Relaxed point defects in CoSi (Pm-3m)

Each is one defect in a periodic cell, named by the atoms that it adds and removes. Nearby atoms may have rearranged, and its site needn't be the most stable one. Unless it was free, the lattice is the bulk crystal's, which may come from another functional.

Cu in place of one Co atom (Co31CuSi32, net moment 27.4 μB), relaxed in r2SCAN:
64
Lattice="5.5262 -5.5262 -5.5262 5.5262 5.5262 -5.5262 5.5262 5.5262 5.5262" pbc="T T T"
Co 8.286 0 -8.286
Si 6.905 -1.38 -6.905
Si 6.905 1.38 -6.905
Si 9.673 1.379 -6.906
Co 5.526 -2.748 -5.526
Co 5.526 0 -5.526
Co 8.289 0 -5.526
Co 5.526 2.748 -5.526
Co 8.292 2.76 -5.526
Co 11.052 2.763 -5.526
Si 4.131 -4.131 -4.131
Si 4.147 -1.38 -4.147
Si 6.905 -1.38 -4.147
Si 4.147 1.38 -4.147
Si 6.905 1.38 -4.147
Si 9.673 1.379 -4.146
Si 4.131 4.131 -4.131
Si 6.922 4.131 -4.131
Si 9.672 4.147 -4.147
Si 12.432 4.147 -4.147
Co 2.763 -2.763 -2.763
Co 5.526 -2.76 -2.76
Co 2.766 0 -2.766
Co 5.526 0 -2.763
Co 8.286 0 -2.766
Co 2.763 2.763 -2.763
Co 5.526 2.76 -2.76
Co 8.289 2.763 -2.763
Co 11.052 2.766 -2.766
Co 8.292 5.526 -2.76
Co 11.052 5.526 -2.763
Co 5.526 5.526 -2.748
Si 1.395 -1.395 -1.395
Si 4.146 -1.379 -1.379
Si 6.906 -1.379 -1.379
Si 1.395 1.395 -1.395
Si 4.146 1.379 -1.379
Si 6.906 1.379 -1.379
Si 9.657 1.395 -1.395
Si 4.147 4.147 -1.38
Si 6.905 4.147 -1.38
Si 9.673 4.146 -1.379
Si 6.905 6.905 -1.38
Si 9.673 6.906 -1.379
Cu 0 0 0
Co 2.779 0 0
Co 5.526 0 0
Co 8.274 0 0
Co 2.766 2.766 0
Co 5.526 2.763 0
Co 8.286 2.766 0
Co 5.526 5.526 0
Co 8.289 5.526 0
Co 8.286 8.286 0
Si 1.395 1.395 1.395
Si 4.146 1.379 1.379
Si 6.906 1.379 1.379
Si 4.147 4.147 1.38
Si 6.905 4.147 1.38
Si 6.905 6.905 1.38
Co 5.526 5.526 2.748
Co 2.763 2.763 2.763
Co 5.526 2.76 2.76
Si 4.131 4.131 4.131

Cu in place of one Si atom (Co32CuSi31, net moment 28.8 μB), relaxed in r2SCAN:
64
Lattice="5.5262 -5.5262 -5.5262 5.5262 5.5262 -5.5262 5.5262 5.5262 5.5262" pbc="T T T"
Si 6.912 -1.373 -6.912
Si 6.912 1.384 -6.906
Si 9.669 1.384 -6.9
Co 5.536 0.007 -5.519
Co 8.287 0.007 -5.519
Co 5.536 2.76 -5.519
Co 8.287 2.76 -5.519
Co 11.062 2.759 -5.52
Si 4.22 -4.143 -4.143
Si 6.912 -1.451 -4.143
Si 4.143 -1.373 -4.143
Si 4.148 1.384 -4.143
Si 6.912 1.384 -4.143
Si 9.675 1.384 -4.143
Si 4.143 4.141 -4.143
Si 9.681 4.141 -4.143
Si 12.438 4.147 -4.143
Si 6.912 4.218 -4.143
Co 5.536 0.007 -2.767
Co 8.287 0.007 -2.768
Co 5.536 2.76 -2.768
Co 8.287 2.76 -2.768
Co 11.062 2.759 -2.767
Co 11.062 5.534 -2.767
Co 13.814 5.534 -2.768
Co 5.476 -2.707 -2.708
Co 5.476 5.474 -2.708
Co 8.347 5.474 -2.707
Si 6.912 6.91 -1.452
Si 1.385 -1.385 -1.386
Si 4.148 -1.379 -1.38
Si 6.912 -1.373 -1.374
Si 4.155 1.384 -1.386
Si 6.912 1.384 -1.38
Si 9.669 1.384 -1.386
Si 4.149 4.147 -1.38
Si 6.912 4.141 -1.374
Si 9.675 4.147 -1.38
Si 9.681 6.91 -1.374
Si 1.386 1.384 -1.309
Co 2.821 -0.052 -0.053
Co 2.821 2.82 -0.053
Co 11.002 2.819 -0.053
Co 5.535 0.008 0.007
Co 8.288 0.008 0.007
Co 5.535 2.76 0.007
Co 8.288 2.759 0.007
Co 5.536 5.534 0.007
Co 8.287 5.534 0.007
Co 8.287 8.286 0.006
Cu 1.386 1.384 1.383
Si 4.077 1.384 1.383
Si 6.912 1.384 1.383
Si 6.912 4.147 1.383
Si 4.155 4.153 1.383
Si 6.912 6.91 1.383
Co 2.821 2.82 2.819
Co 5.535 2.76 2.759
Co 8.288 2.759 2.759
Co 5.536 5.534 2.759
Co 8.287 5.534 2.759
Co 8.287 8.286 2.759
Si 4.149 4.147 4.146
Co 5.476 5.475 5.474

As in place of one Co atom (AsCo31Si32, net moment 24.7 μB), relaxed in r2SCAN:
64
Lattice="5.5262 -5.5262 -5.5262 5.5262 5.5262 -5.5262 5.5262 5.5262 5.5262" pbc="T T T"
Si 9.649 1.36 -6.924
Co 8.274 -0.017 -5.561
Co 8.28 2.731 -5.554
Co 5.532 2.677 -5.523
Co 11.021 2.746 -5.545
Si 6.899 1.335 -4.156
Si 9.658 1.351 -4.177
Si 9.658 4.121 -4.167
Si 12.404 4.129 -4.176
Si 6.948 -1.396 -4.107
Si 6.976 3.969 -4.079
Co 5.494 -0.017 -2.781
Co 8.262 0.042 -2.793
Co 5.501 2.73 -2.775
Co 8.305 2.695 -2.75
Co 11.028 2.752 -2.796
Co 11.037 5.493 -2.781
Co 13.785 5.499 -2.775
Co 5.39 -2.743 -2.744
Co 8.312 5.388 -2.744
Co 5.487 5.486 -2.716
Si 4.12 -1.384 -1.385
Si 6.889 -1.395 -1.396
Si 4.131 1.36 -1.406
Si 6.878 1.351 -1.398
Si 9.649 1.35 -1.406
Si 4.143 4.142 -1.408
Si 6.888 4.121 -1.397
Si 9.67 4.119 -1.385
Si 12.414 4.13 -1.406
Si 6.948 6.947 -1.397
Si 9.659 6.887 -1.396
Si 12.405 6.876 -1.398
Co 2.785 2.783 -0.139
Co 2.813 -0.04 -0.041
Co 5.505 -0.009 -0.01
Co 8.205 0.004 0.003
Co 5.51 2.746 -0.034
Co 8.258 2.752 -0.028
Co 11.014 2.811 -0.041
Co 5.519 5.518 -0.023
Co 8.274 5.493 -0.018
Co 11.046 5.504 -0.009
Co 8.262 8.26 0.041
As 0.416 0.415 0.414
Si 6.879 4.13 1.349
Si 6.899 6.897 1.334
Si 9.657 6.876 1.35
Si 9.649 9.647 1.35
Si 4.133 1.42 1.419
Si 6.863 1.371 1.37
Si 9.496 1.448 1.447
Si 4.133 4.131 1.36
Si 9.649 4.13 1.359
Si 1.726 1.724 1.723
Co 5.569 2.734 2.733
Co 5.532 5.53 2.676
Co 8.28 5.5 2.73
Co 8.305 8.303 2.694
Co 8.223 2.777 2.776
Co 3.024 3.022 3.022
Si 6.976 6.974 3.968
Si 6.878 4.121 4.12
Si 4.335 4.333 4.332

As in place of one Si atom (AsCo32Si31, net moment 28.3 μB), relaxed in r2SCAN:
64
Lattice="5.5262 -5.5262 -5.5262 5.5262 5.5262 -5.5262 5.5262 5.5262 5.5262" pbc="T T T"
Co 8.285 2.766 -8.285
Co 11.023 2.799 -8.235
Si 6.91 1.383 -6.906
Si 9.671 1.382 -6.9
Si 12.436 4.153 -6.877
Co 5.536 0.004 -5.523
Co 8.295 0.007 -5.536
Co 5.541 2.758 -5.519
Co 8.294 2.757 -5.528
Co 11.039 2.768 -5.507
Si 4.156 -1.387 -4.143
Si 6.947 -1.369 -4.143
Si 4.155 1.377 -4.143
Si 6.921 1.376 -4.143
Si 9.665 1.373 -4.143
Si 6.921 4.123 -4.143
Si 4.152 4.15 -4.143
Si 9.667 4.155 -4.143
Si 12.431 4.153 -4.143
Co 5.536 0.004 -2.763
Co 8.295 0.007 -2.751
Co 5.541 2.758 -2.767
Co 8.294 2.757 -2.758
Co 11.039 2.768 -2.78
Co 11.058 5.534 -2.763
Co 13.812 5.54 -2.767
Co 11.061 8.293 -2.751
Co 5.505 5.504 -2.731
Co 8.327 5.495 -2.709
Co 8.325 8.323 -2.598
Si 4.15 -1.378 -1.38
Si 4.155 1.382 -1.409
Si 6.91 1.383 -1.38
Si 9.671 1.382 -1.387
Si 6.91 4.143 -1.374
Si 9.676 4.148 -1.38
Si 4.152 4.151 -1.405
Si 12.436 4.153 -1.409
Si 9.681 6.908 -1.351
Si 9.678 9.677 -1.355
Si 6.911 6.91 -1.316
Co 2.798 2.797 -0.162
Co 2.801 -0.031 -0.051
Co 11.023 2.799 -0.051
Co 5.532 0.008 0.003
Co 8.286 0.014 0.007
Co 5.535 2.767 -0.009
Co 8.285 2.766 -0.002
Co 5.518 5.516 0.014
Co 8.296 5.511 0.02
Co 8.294 8.292 0.053
As 1.443 1.441 1.383
Si 4.159 1.418 1.383
Si 6.904 1.393 1.383
Si 9.651 1.393 1.383
Si 4.1 4.099 1.383
Si 6.901 4.137 1.383
Si 6.903 6.901 1.383
Co 8.296 5.511 2.747
Co 8.294 8.292 2.713
Co 5.517 5.516 2.752
Si 6.91 4.143 4.139
Si 6.911 6.909 4.082
Co 5.505 5.504 5.497

Sb in place of one Co atom (Co31SbSi32, net moment 24.3 μB), relaxed in r2SCAN:
64
Lattice="5.5262 -5.5262 -5.5262 5.5262 5.5262 -5.5262 5.5262 5.5262 5.5262" pbc="T T T"
Si 9.646 1.355 -6.921
Co 8.271 -0.023 -5.56
Co 8.29 2.715 -5.558
Co 5.54 2.653 -5.515
Co 11.021 2.743 -5.549
Si 6.9 1.319 -4.155
Si 9.662 1.345 -4.183
Si 9.661 4.118 -4.172
Si 12.399 4.134 -4.182
Si 6.955 -1.381 -4.1
Si 7.009 3.896 -4.046
Co 5.371 -2.749 -2.75
Co 5.494 -0.022 -2.784
Co 8.267 0.048 -2.788
Co 5.498 2.716 -2.765
Co 11.024 2.762 -2.811
Co 8.306 5.37 -2.75
Co 11.032 5.493 -2.784
Co 13.769 5.496 -2.765
Co 8.316 2.682 -2.74
Co 5.482 5.482 -2.685
Si 4.127 -1.389 -1.39
Si 6.884 -1.395 -1.395
Si 6.873 1.345 -1.393
Si 4.135 1.355 -1.409
Si 9.628 1.373 -1.426
Si 4.139 4.137 -1.402
Si 6.883 4.119 -1.395
Si 9.665 4.125 -1.39
Si 12.409 4.132 -1.408
Si 9.66 6.883 -1.395
Si 12.399 6.871 -1.393
Si 6.954 6.953 -1.382
Co 2.779 2.777 -0.157
Co 2.844 -0.045 -0.046
Co 5.504 -0.011 -0.012
Co 8.18 0.012 0.011
Co 5.506 2.743 -0.034
Co 8.243 2.762 -0.031
Co 11.009 2.842 -0.045
Co 5.516 5.515 -0.025
Co 8.271 5.493 -0.023
Co 11.043 5.502 -0.012
Co 8.267 8.265 0.047
Sb 0.385 0.383 0.383
Si 6.873 4.134 1.344
Si 6.9 6.898 1.318
Si 9.662 6.871 1.344
Si 4.147 1.426 1.426
Si 6.847 1.372 1.371
Si 4.133 4.132 1.356
Si 9.646 4.133 1.354
Si 9.627 9.626 1.372
Si 9.423 1.481 1.48
Si 1.795 1.793 1.792
Co 5.576 2.739 2.738
Co 5.54 5.538 2.652
Co 8.29 5.496 2.715
Co 8.315 8.313 2.681
Co 8.209 2.787 2.786
Co 3.056 3.055 3.055
Si 7.009 7.007 3.896
Si 6.901 4.1 4.099
Si 4.341 4.339 4.339

Sb in place of one Si atom (Co32SbSi31, net moment 25.8 μB), relaxed in r2SCAN:
64
Lattice="5.5262 -5.5262 -5.5262 5.5262 5.5262 -5.5262 5.5262 5.5262 5.5262" pbc="T T T"
Si 9.686 -1.354 -6.932
Si 9.684 1.384 -6.909
Co 8.322 -2.601 -5.685
Co 11.051 0 -5.51
Co 8.294 0.051 -5.544
Co 8.294 2.717 -5.544
Co 11.051 2.767 -5.51
Co 13.82 2.785 -5.477
Si 4.158 -1.382 -4.143
Si 9.626 -1.385 -4.143
Si 6.956 -1.308 -4.143
Si 4.146 1.384 -4.144
Si 6.912 1.383 -4.143
Si 9.672 1.383 -4.143
Si 4.158 4.15 -4.143
Si 6.956 4.076 -4.143
Si 9.626 4.152 -4.143
Si 12.424 4.156 -4.143
Co 5.525 0.017 -2.76
Co 11.051 0 -2.777
Co 5.525 2.75 -2.76
Co 11.051 2.767 -2.777
Co 13.82 2.784 -2.81
Co 11.049 5.525 -2.759
Co 13.81 5.544 -2.777
Co 5.5 -2.715 -2.716
Co 8.294 0.05 -2.743
Co 8.294 2.717 -2.743
Co 5.501 5.483 -2.716
Co 8.321 -2.601 -2.601
Co 8.322 5.369 -2.601
Si 4.159 -1.405 -1.406
Si 9.687 -1.354 -1.355
Si 4.1 1.384 -1.375
Si 6.898 1.383 -1.371
Si 9.684 1.384 -1.377
Si 9.686 4.121 -1.354
Si 12.428 4.179 -1.412
Si 9.626 6.91 -1.385
Si 12.424 6.91 -1.389
Si 6.901 -1.348 -1.349
Si 6.902 4.115 -1.348
Si 6.956 6.91 -1.308
Co 2.797 -0.156 -0.158
Co 5.523 -0.001 -0.001
Co 8.284 0.017 0.017
Co 8.284 2.75 0.017
Co 5.522 2.768 -0.002
Co 11.027 2.811 -0.044
Co 11.051 5.543 -0.001
Co 11.051 8.277 -0.001
Co 8.294 5.509 0.05
Sb 1.52 1.384 1.384
Si 4.198 1.384 1.383
Si 6.893 1.384 1.383
Si 9.654 1.384 1.383
Si 6.898 4.138 1.383
Si 6.912 6.91 1.383
Co 8.283 2.749 2.749
Co 8.294 5.509 2.716
Co 5.522 2.768 2.767
Si 6.902 4.115 4.114
Si 6.956 6.91 4.074
Co 5.502 5.483 5.482

Ga in place of one Co atom (Co31GaSi32, net moment 25.6 μB), relaxed in r2SCAN:
64
Lattice="5.5262 -5.5262 -5.5262 5.5262 5.5262 -5.5262 5.5262 5.5262 5.5262" pbc="T T T"
Co 8.278 0 -8.278
Si 6.9 -1.381 -6.9
Si 6.9 1.381 -6.9
Si 9.679 1.373 -6.907
Co 5.526 -2.769 -5.526
Co 5.526 0 -5.526
Co 8.289 0 -5.526
Co 5.526 2.769 -5.526
Co 8.301 2.752 -5.526
Co 11.052 2.763 -5.526
Si 4.153 -1.381 -4.153
Si 6.9 -1.381 -4.153
Si 4.153 1.381 -4.153
Si 6.9 1.381 -4.153
Si 9.672 4.153 -4.153
Si 12.433 4.153 -4.153
Si 4.091 -4.091 -4.091
Si 9.679 1.373 -4.146
Si 4.091 4.091 -4.091
Si 6.962 4.091 -4.091
Co 2.763 -2.763 -2.763
Co 5.526 -2.752 -2.752
Co 2.775 0 -2.775
Co 5.526 0 -2.763
Co 8.278 0 -2.775
Co 2.763 2.763 -2.763
Co 5.526 2.752 -2.752
Co 8.289 2.763 -2.763
Co 11.052 2.775 -2.775
Co 5.526 5.526 -2.769
Co 8.301 5.526 -2.752
Co 11.052 5.526 -2.763
Si 1.436 -1.436 -1.436
Si 4.146 -1.373 -1.373
Si 6.907 -1.373 -1.373
Si 1.436 1.436 -1.436
Si 4.146 1.373 -1.373
Si 6.907 1.373 -1.373
Si 9.617 1.436 -1.436
Si 9.679 4.146 -1.373
Si 4.153 4.153 -1.381
Si 6.9 4.153 -1.381
Si 6.9 6.9 -1.381
Si 9.679 6.907 -1.373
Ga 0 0 0
Co 2.757 0 0
Co 5.526 0 0
Co 8.295 0 0
Co 2.775 2.775 0
Co 5.526 2.763 0
Co 8.278 2.775 0
Co 5.526 5.526 0
Co 8.289 5.526 0
Co 8.278 8.278 0
Si 1.436 1.436 1.436
Si 4.146 1.373 1.373
Si 6.907 1.373 1.373
Si 4.153 4.153 1.381
Si 6.9 4.153 1.381
Si 6.9 6.9 1.381
Co 2.763 2.763 2.763
Co 5.526 2.752 2.752
Co 5.526 5.526 2.769
Si 4.091 4.091 4.091

Ga in place of one Si atom (Co32GaSi31, net moment 29.4 μB), relaxed in r2SCAN:
64
Lattice="5.5262 -5.5262 -5.5262 5.5262 5.5262 -5.5262 5.5262 5.5262 5.5262" pbc="T T T"
Si 6.908 1.382 -6.908
Si 9.668 1.382 -6.905
Co 5.528 0.005 -5.525
Co 8.288 0.005 -5.525
Co 5.528 2.758 -5.525
Co 8.288 2.758 -5.525
Co 11.054 2.762 -5.521
Si 4.149 -4.145 -4.145
Si 6.908 -1.386 -4.145
Si 4.145 1.382 -4.145
Si 6.908 1.382 -4.145
Si 9.671 1.382 -4.145
Si 6.908 4.149 -4.145
Si 9.673 4.142 -4.145
Si 12.434 4.145 -4.145
Co 5.528 0.005 -2.765
Co 8.288 0.005 -2.765
Co 5.528 2.758 -2.765
Co 8.288 2.758 -2.765
Co 11.054 2.762 -2.768
Co 11.057 5.528 -2.765
Co 13.811 5.528 -2.765
Co 5.496 -2.733 -2.733
Co 5.496 5.496 -2.733
Co 8.32 5.496 -2.733
Si 4.145 -1.382 -1.382
Si 6.908 -1.379 -1.379
Si 1.382 1.382 -1.377
Si 4.147 1.382 -1.384
Si 6.908 1.382 -1.382
Si 9.668 1.382 -1.384
Si 4.145 4.145 -1.382
Si 6.908 4.142 -1.379
Si 9.671 4.145 -1.382
Si 12.434 4.147 -1.384
Si 6.908 6.908 -1.386
Si 9.673 6.908 -1.379
Co 2.794 -0.031 -0.031
Co 5.531 0.001 0.001
Co 8.285 0.001 0.001
Co 2.794 2.794 -0.031
Co 5.531 2.762 0.001
Co 8.285 2.762 0.001
Co 11.022 2.794 -0.031
Co 5.528 5.528 0.005
Co 8.288 5.528 0.005
Co 8.288 8.288 0.005
Ga 1.382 1.382 1.382
Si 4.141 1.382 1.382
Si 6.908 1.382 1.382
Si 4.147 4.147 1.382
Si 6.908 4.145 1.382
Si 9.668 4.147 1.382
Si 6.908 6.908 1.382
Si 9.668 9.668 1.382
Co 2.794 2.794 2.794
Co 5.531 2.762 2.762
Co 8.285 2.762 2.762
Co 5.528 5.528 2.758
Co 8.288 5.528 2.758
Co 8.288 8.288 2.758
Si 4.145 4.145 4.145
Si 6.908 4.142 4.142
Co 5.496 5.496 5.496
